Relaxed structures: F-43m GaP(110) on P-43m Cu3NbS4(110)

2 cells of GaP(110) on 1 of Cu3NbS4(110), with [001] along [001]; the film is strained by +0.2% and +0.2% in the plane and +0.0% along its normal. The learned potential PET-MAD placed the film on the substrate, for up to three pairs of terminations. DFT then relaxed up to 6 Å on each side of the interface, with the rest of the substrate held and the rest of the film rigid, and the same atoms of each slab alone.

The interface (15 Cu, 20 Ga, 5 Nb, 20 P and 20 S atoms), relaxed in r2SCAN+rVV10:
80
Lattice="5.4478 0 0 0 7.7043 0 0 0 51.84" pbc="T T F"
S 4.175 4.192 6.624
Cu 2.966 5.982 7.063
Nb 2.737 3.847 8.446
S 1.358 2.036 8.514
Cu 0.012 3.936 8.549
S 1.399 5.806 8.62
Cu 2.665 1.929 10.416
S 4.035 3.815 10.366
S 4.059 0.001 10.483
Cu 2.767 5.737 10.473
Cu 0 0 12.366
Nb 2.724 0 12.366
S 1.389 1.887 12.366
S 1.389 5.817 12.366
S 4.059 0 14.253
Cu 2.724 1.926 14.292
S 4.059 3.852 14.331
Cu 2.724 5.778 14.292
S 1.389 1.965 16.218
Cu 0 3.852 16.218
Nb 2.724 3.852 16.218
S 1.389 5.74 16.218
Cu 2.724 1.926 18.144
S 4.059 3.852 18.105
Cu 2.724 5.778 18.144
S 4.059 0 18.183
Cu 0 0 20.07
Nb 2.724 0 20.07
S 1.389 1.887 20.07
S 1.389 5.817 20.07
S 4.064 0 21.952
Cu 2.717 1.948 21.998
S 4.033 3.841 22.037
Cu 2.765 5.74 21.962
Cu 0.111 3.817 23.666
S 1.41 5.719 23.836
S 1.445 1.988 23.876
Nb 2.779 3.835 24.014
S 4.204 3.78 25.861
Cu 0.518 5.14 25.866
P 1.518 1.755 27.541
P 1.632 5.594 27.722
Ga 2.884 3.613 27.919
Ga 2.712 7.605 28.127
Ga 0.368 1.756 29.604
P 4.418 3.654 29.679
Ga 0.302 5.587 29.659
P 4.425 7.539 29.685
P 1.674 1.751 31.585
Ga 3.042 3.671 31.602
P 1.677 5.602 31.589
Ga 3.036 7.535 31.613
Ga 0.322 1.75 33.518
P 4.411 3.677 33.518
Ga 0.322 5.603 33.518
P 4.411 7.529 33.518
P 1.687 1.751 35.439
Ga 3.046 3.676 35.439
P 1.687 5.603 35.439
Ga 3.046 7.529 35.439
Ga 0.322 1.75 37.36
P 4.411 3.677 37.36
Ga 0.322 5.603 37.36
P 4.411 7.529 37.36
P 1.687 1.751 39.282
Ga 3.046 3.676 39.281
P 1.687 5.603 39.282
Ga 3.046 7.529 39.281
Ga 0.308 1.75 41.178
P 4.387 3.677 41.215
Ga 0.308 5.603 41.178
P 4.387 7.529 41.215
P 1.686 1.748 43.108
P 1.686 5.6 43.108
Ga 3.045 3.674 43.189
Ga 3.045 7.526 43.189
Ga 5.387 1.746 44.639
Ga 5.387 5.598 44.639
P 4.251 3.671 45.235
P 4.251 7.523 45.235

The strained slab of F-43m GaP(110) alone (20 Ga and 20 P atoms), relaxed in r2SCAN+rVV10:
40
Lattice="5.4478 0 0 0 7.7043 0 0 0 30.72" pbc="T T F"
P 1.541 1.754 6.525
P 1.54 5.607 6.524
Ga 2.675 3.682 7.122
Ga 2.676 7.534 7.122
Ga 0.334 1.758 8.571
Ga 0.334 5.61 8.572
P 4.423 3.684 8.654
P 4.422 7.537 8.654
P 1.676 1.761 10.546
P 1.676 5.612 10.546
Ga 3.044 3.687 10.582
Ga 3.043 7.539 10.582
Ga 0.333 1.76 12.478
P 4.422 3.687 12.478
Ga 0.333 5.612 12.478
P 4.422 7.539 12.478
P 1.698 1.76 14.4
Ga 3.057 3.686 14.399
P 1.698 5.613 14.4
Ga 3.057 7.538 14.399
Ga 0.333 1.76 16.321
P 4.422 3.687 16.321
Ga 0.333 5.612 16.321
P 4.422 7.539 16.321
P 1.698 1.76 18.242
Ga 3.057 3.686 18.242
P 1.698 5.613 18.242
Ga 3.057 7.538 18.242
Ga 0.319 1.76 20.138
Ga 0.319 5.612 20.138
P 4.398 3.686 20.176
P 4.398 7.538 20.176
P 1.697 1.758 22.068
Ga 3.056 3.684 22.149
P 1.697 5.61 22.068
Ga 3.056 7.536 22.149
Ga 5.398 1.756 23.599
Ga 5.398 5.608 23.599
P 4.262 3.681 24.196
P 4.262 7.533 24.196
